Relaxed point defects in InAl3Zn2Se8 (P-4)

Each is one defect in a periodic cell, named by the atoms that it adds and removes. Nearby atoms may have rearranged, and its site needn't be the most stable one. Unless it was free, the lattice is the bulk crystal's, which may come from another functional.

One interstitial Al atom (Al13In4Se32Zn8, charge +3), loosely relaxed in r2SCAN+rVV10:
57
Lattice="11.0937 0 0 0 11.0937 0 0 0 11.1402" pbc="T T T"
Al 2.801 2.745 0.027
In 11.002 5.638 0.124
In 5.713 10.924 0.119
Se 1.453 1.403 1.495
Se 7.168 1.463 1.452
Se 9.507 4.048 1.456
Se 4.118 4.119 1.489
Se 7.104 7.037 1.5
Se 1.564 7.053 1.466
Se 4.009 9.557 1.453
Se 9.563 9.571 1.494
Al 8.314 5.541 2.932
Al 2.701 5.591 2.949
Zn 0.01 8.318 2.934
Zn 5.557 8.307 2.929
Al 2.872 11.011 2.943
Al 8.36 11.065 2.931
Zn 5.689 2.647 2.953
Zn 10.988 2.866 2.963
Se 4.215 1.296 4.324
Se 9.782 1.278 4.35
Se 4.212 6.801 4.327
Se 9.763 6.821 4.338
Se 1.362 9.814 4.346
Se 1.345 4.235 4.35
Se 6.889 4.236 4.36
Se 6.907 9.792 4.351
Al 2.788 2.758 5.589
Al 8.344 2.758 5.591
Al 2.787 8.298 5.568
Al 8.339 8.299 5.586
Se 6.866 1.327 6.847
Se 1.325 6.863 6.832
Se 6.875 6.86 6.841
Se 4.28 9.714 6.821
Se 9.844 9.706 6.83
Se 1.333 1.325 6.857
Se 4.266 4.169 6.857
Se 9.849 4.159 6.851
Al 5.638 2.818 8.242
Zn 2.919 5.66 8.214
Zn 2.712 10.953 8.206
Zn 8.371 11.07 8.242
Al 11.049 2.659 8.256
Zn 8.376 5.534 8.26
Al 0.014 8.27 8.267
Al 5.58 8.297 8.255
Se 4.162 1.413 9.703
Se 7.117 3.956 9.71
Se 1.454 4.076 9.692
Se 9.59 7.1 9.72
Se 1.539 9.464 9.712
Se 7.106 9.505 9.658
Se 9.575 1.543 9.753
Se 4.066 7.142 9.751
In 5.701 5.633 11.032
In 11.01 10.941 11.034

One interstitial Al atom (Al13In4Se32Zn8, charge +2, atomic moments summing to 0.6 μB), loosely relaxed in r2SCAN+rVV10:
57
Lattice="11.0937 0 0 0 11.0937 0 0 0 11.1402" pbc="T T T"
Al 2.797 2.753 0.002
In 10.939 5.701 0.244
In 5.69 10.941 0.225
Se 1.467 1.387 1.485
Se 7.285 1.53 1.462
Se 9.418 3.951 1.478
Se 4.133 4.109 1.49
Se 7.115 7.01 1.508
Se 1.674 7.131 1.472
Se 3.937 9.446 1.484
Se 9.585 9.578 1.518
Al 8.386 0.002 2.943
Zn 5.75 2.643 2.946
Al 8.312 5.497 2.943
Al 2.73 5.618 2.94
Zn 0.073 8.317 2.93
Zn 5.544 8.261 2.931
Al 2.872 10.971 2.94
Zn 10.963 2.837 2.95
Se 4.22 1.301 4.287
Se 1.349 4.229 4.298
Se 9.769 6.825 4.309
Se 6.903 9.79 4.315
Se 9.807 1.264 4.403
Se 6.876 4.243 4.405
Se 4.231 6.774 4.381
Se 1.358 9.826 4.389
Al 2.787 2.76 5.556
Al 8.348 2.756 5.602
Al 2.793 8.293 5.578
Al 8.339 8.306 5.556
Se 1.341 1.337 6.847
Se 6.861 1.333 6.85
Se 4.255 4.175 6.828
Se 9.851 4.16 6.85
Se 1.324 6.864 6.835
Se 6.863 6.883 6.811
Se 4.282 9.717 6.816
Se 9.826 9.72 6.807
Al 5.608 2.821 8.231
Zn 2.896 5.622 8.226
Zn 8.368 5.558 8.229
Al 11.08 8.275 8.246
Zn 2.718 10.965 8.207
Al 11.076 2.681 8.264
Al 5.592 8.313 8.257
Zn 8.339 11.044 8.255
Se 4.146 1.43 9.673
Se 9.58 1.537 9.725
Se 7.106 3.972 9.675
Se 1.428 4.1 9.711
Se 4.069 7.132 9.727
Se 9.568 7.118 9.67
Se 1.523 9.465 9.688
Se 7.082 9.509 9.672
In 5.697 5.632 11.03
In 11.005 10.942 11.03

One interstitial In atom (Al12In5Se32Zn8, charge +3), relaxed in r2SCAN+rVV10:
57
Lattice="11.0937 0 0 0 11.0937 0 0 0 11.1402" pbc="T T T"
In 5.447 5.693 0.123
In 0.233 10.91 0.123
Se 1.651 1.489 1.441
Se 3.975 4.07 1.442
Se 7.137 7.087 1.444
Se 9.59 9.573 1.446
Se 1.607 7.081 1.475
Se 4.017 9.576 1.482
Se 6.918 1.332 1.567
Se 9.794 4.235 1.573
Al 2.79 5.571 2.912
Al 8.269 5.636 2.944
Zn 0.057 8.32 2.921
Zn 5.57 8.325 2.917
Al 8.44 11.019 2.941
Al 2.836 11.089 2.919
Zn 0.187 2.665 2.969
Zn 5.457 2.904 2.96
Se 4.249 1.311 4.336
Se 9.779 1.318 4.316
Se 6.918 4.266 4.339
Se 4.23 6.842 4.329
Se 9.781 6.839 4.321
Se 1.387 9.817 4.342
Se 6.928 9.818 4.331
Se 1.376 4.268 4.351
Al 2.822 2.79 5.575
Al 8.356 2.785 5.577
Al 2.813 8.323 5.578
Al 8.354 8.322 5.559
Se 1.352 1.34 6.803
Se 6.892 1.349 6.832
Se 4.32 4.196 6.82
Se 9.848 4.193 6.831
Se 1.341 6.882 6.816
Se 6.89 6.884 6.805
Se 4.321 9.736 6.81
Se 9.858 9.738 6.785
Zn 8.257 10.939 8.149
Zn 2.843 -0.001 8.216
Al 5.503 2.688 8.218
Al 0.146 2.839 8.195
Zn 2.839 5.552 8.228
Zn 8.503 5.699 8.17
Al 0.055 8.323 8.23
Al 5.578 8.291 8.24
Se 9.846 1.304 9.564
Se 6.919 4.215 9.577
Se 1.599 9.508 9.63
Se 4.042 1.569 9.73
Se 1.591 3.983 9.695
Se 4.047 7.13 9.686
Se 9.637 7.175 9.729
Se 7.096 9.479 9.693
In 0.198 5.687 11.01
In 5.449 10.937 11.008
In 8.389 2.754 11.125

One interstitial In atom (Al12In5Se32Zn8, charge +1), loosely relaxed in r2SCAN+rVV10:
57
Lattice="11.0937 0 0 0 11.0937 0 0 0 11.1402" pbc="T T T"
In 11.091 5.566 0.062
In 1.988 3.474 0.731
Se 7.169 1.439 1.395
Se 9.455 4.07 1.447
Se 1.566 7.128 1.446
Se 7.158 7.088 1.449
Se 4.047 9.556 1.41
Se 9.501 9.521 1.455
Se 4.398 4.267 1.64
Se 1.262 1.09 1.655
Zn 5.75 2.644 2.931
Zn 10.936 2.808 2.945
Al 2.774 5.636 2.897
Al 8.289 5.557 2.906
Zn 0.002 8.328 2.902
Zn 5.585 8.312 2.874
Al 2.855 10.934 2.928
Al 8.325 11.043 2.878
Se 4.215 1.28 4.244
Se 9.679 1.27 4.35
Se 1.377 4.227 4.274
Se 9.746 6.835 4.315
Se 4.21 6.887 4.334
Se 6.887 9.797 4.333
Se 6.878 4.256 4.357
Se 1.355 9.785 4.363
Al 2.797 2.743 5.52
Al 8.248 2.741 5.582
Al 8.329 8.314 5.559
Al 2.797 8.353 5.59
Se 9.778 4.141 6.735
Se 1.348 1.287 6.757
Se 4.318 4.129 6.759
Se 1.327 6.898 6.755
Se 6.867 6.903 6.831
Se 9.809 9.712 6.828
Se 6.804 1.317 6.863
Se 4.275 9.76 6.853
Al 11.057 2.68 8.1
Zn 2.936 5.633 8.062
Zn 8.391 5.543 8.208
Al 0.013 8.26 8.229
Zn 8.333 11.085 8.245
Zn 2.784 0.006 8.279
Al 5.53 2.754 8.295
Al 5.58 8.333 8.259
Se 1.346 4.211 9.263
Se 7.11 3.966 9.632
Se 1.539 9.471 9.64
Se 9.633 1.55 9.678
Se 4.075 7.089 9.676
Se 9.6 7.095 9.695
Se 7.064 9.552 9.687
Se 3.994 1.592 9.777
In 5.743 5.642 11.008
In 10.981 10.881 10.991
In 5.563 11.084 11.126

One interstitial In atom (Al12In5Se32Zn8, charge +2, atomic moments summing to 0.6 μB), loosely relaxed in r2SCAN+rVV10:
57
Lattice="11.0937 0 0 0 11.0937 0 0 0 11.1402" pbc="T T T"
In 10.976 5.649 0.045
In 2.599 2.977 0.137
In 5.641 10.991 0.064
Se 7.154 1.461 1.431
Se 9.513 4.064 1.441
Se 1.554 7.031 1.437
Se 4.006 9.561 1.439
Se 7.154 7.086 1.471
Se 9.508 9.542 1.467
Se 1.284 1.198 1.639
Se 4.352 4.29 1.669
Zn 10.975 2.827 2.944
Al 2.75 5.623 2.947
Al 8.312 5.553 2.911
Zn 0.007 8.316 2.889
Zn 5.568 8.309 2.895
Al 8.336 11.059 2.904
Zn 5.723 2.652 2.975
Al 2.829 10.972 2.952
Se 4.193 1.294 4.288
Se 9.719 1.284 4.345
Se 1.349 4.238 4.292
Se 9.755 6.839 4.319
Se 4.201 6.875 4.347
Se 6.88 9.807 4.336
Se 6.882 4.272 4.358
Se 1.326 9.794 4.354
Al 2.776 2.767 5.55
Al 8.283 2.761 5.559
Al 2.771 8.344 5.576
Al 8.321 8.318 5.556
Se 1.321 1.335 6.815
Se 6.829 1.336 6.826
Se 4.269 4.164 6.813
Se 9.771 4.171 6.766
Se 1.307 6.905 6.787
Se 6.842 6.905 6.816
Se 4.266 9.748 6.817
Se 9.803 9.727 6.817
Zn 2.914 5.687 8.13
Zn 8.331 0.001 8.233
Al 10.99 2.692 8.155
Al 5.6 2.803 8.242
Zn 8.334 5.548 8.212
Al 11.08 8.286 8.24
Zn 2.716 11.004 8.213
Al 5.559 8.333 8.251
Se 1.244 4.287 9.368
Se 4.138 1.433 9.652
Se 9.58 1.556 9.715
Se 7.098 3.975 9.678
Se 4.058 7.133 9.717
Se 9.528 7.141 9.677
Se 1.516 9.474 9.677
Se 7.079 9.533 9.659
In 5.728 5.674 11.027
In 10.969 10.917 11.02

Se in place of one Zn atom (Al12In4Se33Zn7, charge +1, atomic moments summing to 0.6 μB), relaxed in r2SCAN+rVV10:
56
Lattice="11.0937 0 0 0 11.0937 0 0 0 11.1402" pbc="T T T"
Se 9.362 4.247 1.224
Se 1.642 1.442 1.36
Se 4.023 4.065 1.448
Se 7.055 7.087 1.432
Se 3.982 9.636 1.428
Se 7.115 1.471 1.469
Se 1.571 7.032 1.468
Se 9.583 9.611 1.456
Se 10.766 2.478 2.585
Zn 5.555 2.774 2.861
Al 2.803 5.537 2.891
Al 8.278 5.635 2.884
Zn 0.027 8.318 2.873
Zn 5.499 8.322 2.862
Al 8.263 11.013 2.877
Al 2.825 11.068 2.938
Se 4.205 1.328 4.322
Se 6.926 4.24 4.296
Se 4.205 6.852 4.315
Se 9.745 6.862 4.306
Se 1.353 9.807 4.334
Se 6.839 9.774 4.327
Se 9.684 1.131 4.447
Se 1.37 4.32 4.378
Al 2.789 2.804 5.584
Al 8.299 2.803 5.629
Al 2.795 8.325 5.573
Al 8.296 8.311 5.563
Se 1.327 1.372 6.844
Se 4.272 4.206 6.84
Se 9.811 4.192 6.84
Se 1.322 6.896 6.816
Se 6.85 6.895 6.842
Se 4.268 9.736 6.834
Se 9.777 9.745 6.802
Se 6.841 1.359 6.854
Al 0 8.324 8.225
Zn 2.802 0.005 8.264
Al 0.009 2.77 8.28
Al 5.532 2.781 8.291
Zn 2.799 5.556 8.273
Zn 8.324 5.552 8.275
Al 5.546 8.312 8.279
Zn 8.326 11.092 8.272
Se 1.524 9.513 9.648
Se 4.044 1.556 9.735
Se 9.596 1.56 9.72
Se 1.512 4.001 9.69
Se 7.043 3.997 9.692
Se 4.04 7.116 9.723
Se 9.594 7.144 9.676
Se 7.059 9.538 9.688
In 0.064 5.632 11.067
In 5.552 5.556 11.122
In 0.001 11.03 11.056
In 5.577 11.088 11.124

Se in place of one Al atom (Al11In4Se33Zn8, charge +3), loosely relaxed in r2SCAN+rVV10:
56
Lattice="11.0937 0 0 0 11.0937 0 0 0 11.1402" pbc="T T T"
In 11.009 5.53 0.032
In 0.1 10.994 0.081
Se 3.934 4.108 1.27
Se 7.121 1.423 1.392
Se 1.519 7.005 1.431
Se 7.147 7.064 1.44
Se 1.572 1.446 1.501
Se 9.516 4.007 1.464
Se 3.987 9.582 1.468
Se 9.573 9.558 1.531
Zn 5.426 2.69 2.67
Al 8.152 5.421 2.827
Al 2.793 5.541 2.844
Zn 0.269 8.526 2.782
Al 8.327 0.002 2.925
Zn 0.007 2.75 2.863
Zn 5.549 8.301 2.859
Al 2.814 11.069 2.926
Se 6.6 4.236 4.163
Se 4.228 1.291 4.323
Se 9.703 1.373 4.331
Se 1.37 4.243 4.273
Se 4.182 6.844 4.276
Se 6.913 9.751 4.321
Se 1.367 9.848 4.452
Se 9.543 6.523 4.576
Al 8.177 2.916 5.337
Al 2.823 2.824 5.515
Al 2.806 8.273 5.618
Al 8.178 8.292 5.714
Se 9.623 4.737 6.25
Se 6.976 1.468 6.825
Se 9.796 9.667 6.818
Se 4.266 9.758 6.822
Se 1.306 1.319 6.854
Se 4.223 4.177 6.888
Se 1.345 6.844 6.893
Se 6.641 6.912 6.858
Zn 8.221 5.643 8.172
Zn 8.353 11.091 8.2
Se 0.105 2.839 8.322
Al 5.573 2.762 8.272
Al 0.002 8.269 8.282
Al 5.501 8.379 8.339
Zn 2.852 11.037 8.32
Zn 2.851 5.566 8.37
Se 7.131 3.999 9.621
Se 4.089 1.529 9.71
Se 9.577 7.049 9.679
Se 1.505 9.51 9.676
Se 7.111 9.568 9.675
Se 9.702 1.587 9.762
Se 4.044 7.151 9.809
Se 1.666 3.875 9.933
In 5.65 5.566 11.081
In 5.548 11.018 11.135

Se in place of one Al atom (Al11In4Se33Zn8, charge +1), relaxed in r2SCAN+rVV10:
56
Lattice="11.0937 0 0 0 11.0937 0 0 0 11.1402" pbc="T T T"
In 0.015 5.578 0.032
In 0.023 11.006 0.05
Se 1.535 1.469 1.446
Se 7.089 1.459 1.409
Se 3.993 4.092 1.407
Se 9.554 4.072 1.445
Se 7.093 7.036 1.439
Se 1.538 7.079 1.475
Se 3.992 9.61 1.454
Se 9.534 9.568 1.48
Zn 5.541 2.773 2.808
Zn -0.001 2.773 2.859
Al 8.303 5.548 2.87
Al 2.775 5.569 2.866
Zn 5.548 8.322 2.862
Zn 11.09 8.328 2.923
Al 2.768 11.089 2.882
Al 8.303 11.081 2.874
Se 4.2 1.308 4.287
Se 9.722 1.307 4.283
Se 1.338 4.27 4.293
Se 6.84 4.262 4.278
Se 9.714 6.84 4.326
Se 4.194 6.852 4.299
Se 6.868 9.812 4.317
Se 1.351 9.826 4.366
Al 2.798 2.816 5.501
Al 8.261 2.762 5.492
Al 2.782 8.311 5.573
Al 8.288 8.329 5.56
Se 9.747 4.295 6.626
Se 1.3 1.304 6.746
Se 6.875 1.351 6.844
Se 4.24 4.173 6.836
Se 1.321 6.883 6.845
Se 6.821 6.914 6.824
Se 4.254 9.735 6.826
Se 9.791 9.713 6.827
Zn 8.31 5.555 8.222
Se 0.006 2.805 8.308
Al 5.55 2.757 8.263
Zn 2.839 5.592 8.281
Al 5.536 8.319 8.282
Al 11.086 8.294 8.263
Zn 8.315 11.038 8.267
Zn 2.802 11.076 8.28
Se 4.043 1.551 9.7
Se 7.065 3.993 9.65
Se 4.054 7.133 9.745
Se 9.6 7.064 9.692
Se 1.492 9.535 9.667
Se 7.05 9.515 9.7
Se 9.489 1.456 9.85
Se 1.695 4.045 9.85
In 5.586 5.549 11.108
In 5.535 11.059 11.117

Se in place of one Al atom (Al11In4Se33Zn8, charge +2, atomic moments summing to 0.7 μB), relaxed in r2SCAN+rVV10:
56
Lattice="11.0937 0 0 0 11.0937 0 0 0 11.1402" pbc="T T T"
In 11.041 5.581 0.05
In 0.038 10.965 0.094
Se 7.115 1.439 1.394
Se 3.977 4.082 1.352
Se 7.102 7.056 1.432
Se 3.983 9.592 1.448
Se 1.545 1.461 1.451
Se 9.529 4.05 1.453
Se 1.515 7.059 1.472
Se 9.547 9.533 1.543
Zn 0.006 2.769 2.848
Zn 5.519 2.759 2.769
Al 2.797 5.561 2.843
Al 8.252 5.524 2.853
Zn 5.546 8.324 2.86
Al 2.778 11.078 2.882
Al 8.314 11.078 2.902
Zn 0.012 8.279 2.98
Se 4.219 1.288 4.29
Se 9.731 1.331 4.292
Se 1.362 4.264 4.27
Se 6.782 4.26 4.251
Se 4.196 6.851 4.287
Se 6.87 9.802 4.33
Se 9.647 6.766 4.401
Se 1.352 9.825 4.385
Al 2.819 2.82 5.479
Al 8.279 2.835 5.451
Al 2.805 8.314 5.581
Al 8.247 8.332 5.626
Se 9.789 4.455 6.528
Se 1.301 1.31 6.765
Se 6.937 1.403 6.831
Se 4.24 4.169 6.838
Se 1.336 6.888 6.847
Se 6.766 6.906 6.839
Se 9.787 9.717 6.839
Se 4.274 9.75 6.828
Zn 8.308 5.591 8.203
Se 0.005 2.792 8.278
Al 5.571 2.761 8.255
Zn 2.845 5.58 8.269
Al 0.007 8.302 8.266
Al 5.516 8.325 8.308
Zn 2.83 11.078 8.294
Zn 8.328 11.075 8.277
Se 7.097 4.001 9.63
Se 4.065 1.563 9.7
Se 9.596 7.085 9.687
Se 1.504 9.542 9.668
Se 7.056 9.532 9.696
Se 1.578 3.954 9.786
Se 4.029 7.109 9.764
Se 9.529 1.491 9.889
In 5.613 5.545 11.098
In 5.527 11.047 11.125

Se in place of one In atom (Al12In3Se33Zn8, charge +1), loosely relaxed in r2SCAN+rVV10:
56
Lattice="11.0937 0 0 0 11.0937 0 0 0 11.1402" pbc="T T T"
Se 1.625 1.532 1.402
Se 7.097 1.48 1.43
Se 9.55 4.065 1.437
Se 1.549 7.015 1.433
Se 9.509 9.527 1.399
Se 4.011 9.601 1.433
Se 4.004 4.062 1.46
Se 7.101 7.029 1.456
Zn 0.001 2.783 2.853
Zn 5.564 2.773 2.865
Al 2.766 5.547 2.891
Al 8.335 5.542 2.887
Zn 0.018 8.298 2.859
Zn 5.544 8.314 2.865
Al 2.8 11.079 2.868
Al 8.309 11.087 2.856
Se 4.201 1.298 4.294
Se 9.755 1.282 4.269
Se 1.338 4.245 4.322
Se 6.899 4.251 4.314
Se 4.175 6.867 4.314
Se 9.754 6.852 4.309
Se 1.326 9.821 4.287
Se 6.898 9.796 4.304
Al 8.331 2.759 5.536
Al 2.776 2.764 5.556
Al 2.749 8.345 5.556
Al 8.323 8.32 5.56
Se 1.29 1.348 6.82
Se 6.86 1.359 6.826
Se 4.241 4.182 6.821
Se 9.788 4.174 6.827
Se 6.857 6.904 6.825
Se 9.808 9.74 6.824
Se 1.308 6.947 6.888
Se 4.211 9.734 6.87
Al 0.023 2.789 8.248
Zn 8.301 11.063 8.238
Zn 2.791 0.074 8.271
Al 5.548 2.774 8.259
Zn 2.793 5.545 8.274
Zn 8.324 5.547 8.262
Al 5.54 8.299 8.269
Al 11.023 8.304 8.292
Se 4.063 1.574 9.724
Se 9.573 1.562 9.683
Se 1.508 3.987 9.682
Se 7.054 3.991 9.678
Se 4.038 7.106 9.721
Se 9.567 7.091 9.738
Se 7.044 9.531 9.673
Se 1.461 9.586 9.754
Se 11.086 0.014 11.116
In 0.011 5.527 11.123
In 5.559 5.537 11.137
In 5.562 11.079 11.122

Zn in place of one Se atom (Al12In4Se31Zn9, charge +2), loosely relaxed in r2SCAN+rVV10:
56
Lattice="11.0937 0 0 0 11.0937 0 0 0 11.1402" pbc="T T T"
In 11.018 5.588 0.025
In 5.64 10.987 0.019
In 0.447 0.423 0.182
Zn 2.344 2.352 0.155
Se 7.109 1.458 1.427
Se 3.936 3.966 1.434
Se 9.46 4.055 1.422
Se 1.536 7.005 1.433
Se 7.04 7.016 1.413
Se 3.986 9.542 1.419
Se 9.809 9.844 1.376
Zn 11.07 8.339 2.812
Al 8.382 11.069 2.843
Zn 5.614 2.723 2.851
Al 2.71 5.529 2.874
Al 8.252 5.57 2.88
Zn 5.557 8.256 2.899
Zn 10.703 3.111 3.202
Al 3.061 10.776 3.162
Se 4.198 1.348 4.313
Se 1.354 4.233 4.349
Se 6.844 4.245 4.319
Se 4.159 6.789 4.298
Se 9.727 6.861 4.253
Se 6.925 9.781 4.266
Se 9.718 1.288 4.372
Se 1.322 9.774 4.364
Al 2.731 2.737 5.64
Al 8.244 2.751 5.613
Al 2.739 8.234 5.613
Al 8.315 8.302 5.572
Se 9.757 4.17 6.821
Se 6.841 6.865 6.817
Se 4.249 9.671 6.795
Se 9.794 9.708 6.834
Se 1.285 1.317 6.868
Se 6.821 1.303 6.881
Se 4.229 4.158 6.862
Se 1.245 6.887 6.903
Zn 2.708 10.927 8.227
Al 10.99 2.702 8.257
Al 5.555 2.77 8.283
Zn 8.323 5.55 8.275
Zn 2.831 5.608 8.258
Al 5.55 8.282 8.261
Zn 8.388 11.081 8.311
Al 11.067 8.356 8.355
Se 1.414 4.044 9.648
Se 4.073 1.407 9.684
Se 7.055 3.954 9.703
Se 4.023 7.127 9.743
Se 9.535 7.111 9.743
Se 7.074 9.486 9.667
Se 9.635 1.509 9.769
Se 1.463 9.571 9.767
In 5.531 5.513 11.062

Zn in place of one Se atom (Al12In4Se31Zn9, charge +4), loosely relaxed in r2SCAN+rVV10:
56
Lattice="11.0937 0 0 0 11.0937 0 0 0 11.1402" pbc="T T T"
In 10.944 5.661 0.125
In 5.662 10.958 0.108
Se 7.139 1.475 1.431
Se 9.426 4.066 1.449
Se 1.551 7.048 1.437
Se 3.957 9.544 1.439
Se 4.096 4.117 1.514
Se 7.1 7.082 1.453
Se 9.58 9.588 1.602
Al 8.292 0.013 2.943
Zn 5.687 2.712 2.897
Al 2.696 5.584 2.91
Al 8.244 5.584 2.929
Zn 5.554 8.256 2.916
Zn 0.059 8.253 2.955
Zn 10.675 3.139 3.23
Al 3.191 10.674 3.317
Se 4.203 1.391 4.319
Se 1.353 4.238 4.338
Se 4.182 6.785 4.324
Se 9.722 6.829 4.339
Se 6.855 9.792 4.342
Se 9.731 1.285 4.383
Se 6.837 4.266 4.362
Se 1.342 9.783 4.426
Al 2.72 2.751 5.64
Al 8.255 2.761 5.609
Al 2.751 8.216 5.634
Al 8.291 8.303 5.593
Se 6.776 1.308 6.805
Se 9.767 4.156 6.844
Se 1.26 6.793 6.824
Se 6.827 6.86 6.836
Se 4.225 9.679 6.833
Se 9.789 9.71 6.843
Se 1.253 1.306 6.853
Se 4.211 4.161 6.875
Al 10.989 2.673 8.241
Al 5.586 2.783 8.24
Zn 2.838 5.622 8.248
Al 11.064 8.224 8.233
Zn 2.653 10.947 8.19
Zn 8.263 11.086 8.211
Zn 8.309 5.539 8.267
Al 5.549 8.279 8.271
Se 4.136 1.335 9.637
Se 1.307 4.128 9.649
Se 7.056 3.955 9.704
Se 9.528 7.127 9.717
Se 1.503 9.423 9.704
Se 7.063 9.511 9.672
Se 9.484 1.57 9.754
Se 4.023 7.127 9.751
Zn 3.026 3.046 10.83
In 10.681 10.692 10.775
In 5.651 5.624 11.062

Zn in place of one Se atom (Al12In4Se31Zn9, charge -2), relaxed in r2SCAN+rVV10:
56
Lattice="11.0937 0 0 0 11.0937 0 0 0 11.1402" pbc="T T T"
In 0.45 0.458 0.04
In 5.453 5.439 0.022
In 11.043 5.515 0.009
In 5.537 11.018 0.011
Se 9.727 9.821 1.346
Se 9.422 4.11 1.416
Se 7.029 6.996 1.394
Se 7.036 1.455 1.468
Se 3.878 3.917 1.521
Se 1.519 6.972 1.468
Se 4.075 9.519 1.488
Zn 1.913 1.857 1.6
Zn 0.09 2.84 2.677
Al 8.405 0.002 2.835
Al 2.97 0.123 2.832
Al 8.275 5.574 2.843
Zn 0.007 8.454 2.796
Zn 5.593 8.276 2.873
Zn 5.522 2.687 2.97
Al 2.696 5.498 2.95
Se 9.745 1.391 4.243
Se 9.725 6.903 4.213
Se 6.873 4.277 4.31
Se 4.197 6.815 4.293
Se 1.441 9.835 4.251
Se 6.942 9.793 4.273
Se 4.315 1.266 4.538
Se 1.324 4.318 4.473
Al 8.311 2.773 5.529
Al 2.766 8.311 5.519
Al 8.321 8.311 5.542
Al 2.773 2.771 5.58
Se 1.298 1.36 6.847
Se 6.89 1.353 6.844
Se 9.767 4.202 6.797
Se 1.298 6.883 6.781
Se 6.855 6.89 6.831
Se 4.244 9.676 6.838
Se 9.805 9.703 6.778
Se 4.246 4.164 6.885
Al 0.004 8.293 8.238
Zn 8.38 11.073 8.249
Al 5.534 2.708 8.28
Al 11.011 2.742 8.252
Zn 8.316 5.516 8.276
Zn 2.748 5.552 8.256
Al 5.532 8.276 8.285
Zn 2.709 11.001 8.273
Se 1.422 9.492 9.644
Se 4.032 1.478 9.707
Se 9.552 1.539 9.655
Se 1.439 4 9.657
Se 7.001 3.973 9.694
Se 4.023 7.069 9.731
Se 9.583 7.082 9.681
Se 7.043 9.527 9.652

Zn in place of one Se atom (Al12In4Se31Zn9, charge -4), loosely relaxed in r2SCAN+rVV10:
56
Lattice="11.0937 0 0 0 11.0937 0 0 0 11.1402" pbc="T T T"
In 0.488 0.316 0.047
In 5.58 5.545 0.003
In 4.394 0.751 0.688
Se 6.998 1.424 1.431
Se 9.45 4.049 1.413
Se 1.492 6.993 1.422
Se 7.157 7.046 1.424
Se 9.715 9.756 1.361
Se 4.031 4.073 1.485
Zn 1.979 1.609 1.622
Se 3.986 9.362 1.637
Zn 0.263 2.828 2.578
Al 8.391 0.044 2.766
Al 8.315 5.536 2.84
Zn 11.082 8.397 2.825
Al 2.75 5.553 2.88
Zn 5.653 8.3 2.89
Zn 5.593 2.671 2.975
Al 2.738 10.944 3.022
Se 9.817 1.38 4.165
Se 6.936 4.267 4.336
Se 4.237 6.767 4.297
Se 9.713 6.869 4.259
Se 6.999 9.809 4.275
Se 1.354 4.353 4.381
Se 4.264 1.266 4.501
Se 1.313 9.62 4.497
Al 8.414 2.748 5.488
Al 2.777 2.807 5.532
Al 2.773 8.133 5.598
Al 8.329 8.324 5.569
Se 1.246 1.391 6.731
Se 4.264 9.589 6.748
Se 6.996 1.351 6.782
Se 9.807 4.205 6.803
Se 4.268 4.257 6.756
Se 6.845 6.927 6.838
Se 1.272 6.749 6.852
Se 9.762 9.711 6.858
Al 5.589 2.759 8.092
Zn 2.728 10.992 8.062
Al 11.028 2.712 8.248
Zn 8.32 5.545 8.234
Al 0.002 8.267 8.225
Zn 2.789 5.474 8.289
Al 5.598 8.379 8.348
Zn 8.248 10.96 8.412
Se 4.037 1.526 9.282
Se 1.493 9.485 9.524
Se 7.01 3.988 9.62
Se 9.612 1.47 9.653
Se 1.438 3.959 9.68
Se 4.063 7.051 9.687
Se 9.563 7.104 9.685
Se 6.751 9.74 9.805
In 11.02 5.497 11.13

Zn in place of one Se atom (Al12In4Se31Zn9, charge +1, atomic moments summing to 0.5 μB), loosely relaxed in r2SCAN+rVV10:
56
Lattice="11.0937 0 0 0 11.0937 0 0 0 11.1402" pbc="T T T"
Zn 2.391 2.431 0.02
In 11.02 5.602 0.045
In 5.611 10.941 0.071
In 0.622 0.439 0.335
Se 7.094 1.447 1.442
Se 3.947 3.97 1.438
Se 9.479 4.043 1.437
Se 7.029 7.012 1.444
Se 9.819 9.853 1.368
Se 1.516 7.022 1.466
Se 3.984 9.549 1.474
Al 2.596 11.017 2.82
Al 8.394 11.064 2.838
Zn 5.554 2.638 2.905
Al 2.72 5.538 2.872
Al 8.234 5.546 2.888
Zn 5.537 8.32 2.918
Zn 11.04 8.366 2.869
Zn 10.753 3.105 3.207
Se 4.092 1.234 4.242
Se 6.838 4.202 4.317
Se 4.18 6.783 4.296
Se 9.707 6.825 4.269
Se 6.949 9.796 4.29
Se 9.746 1.284 4.363
Se 1.379 4.241 4.365
Se 1.29 9.732 4.391
Al 2.77 2.69 5.599
Al 8.259 2.732 5.604
Al 2.753 8.264 5.566
Al 8.325 8.298 5.58
Se 4.245 4.127 6.846
Se 9.754 4.152 6.83
Se 6.842 6.871 6.827
Se 4.268 9.67 6.793
Se 1.304 1.321 6.885
Se 6.837 1.292 6.874
Se 1.262 6.921 6.886
Se 9.785 9.707 6.863
Zn 2.842 5.614 8.198
Zn 2.721 10.914 8.234
Zn 8.398 0.005 8.35
Al 10.986 2.679 8.276
Al 5.587 2.764 8.274
Zn 8.326 5.552 8.276
Al 5.548 8.289 8.274
Al 0.001 8.369 8.368
Se 1.393 4.11 9.594
Se 4.124 1.392 9.66
Se 7.075 3.951 9.709
Se 4.026 7.097 9.73
Se 9.547 7.115 9.74
Se 7.069 9.493 9.68
Se 9.694 1.469 9.816
Se 1.488 9.57 9.794
In 5.543 5.509 11.075
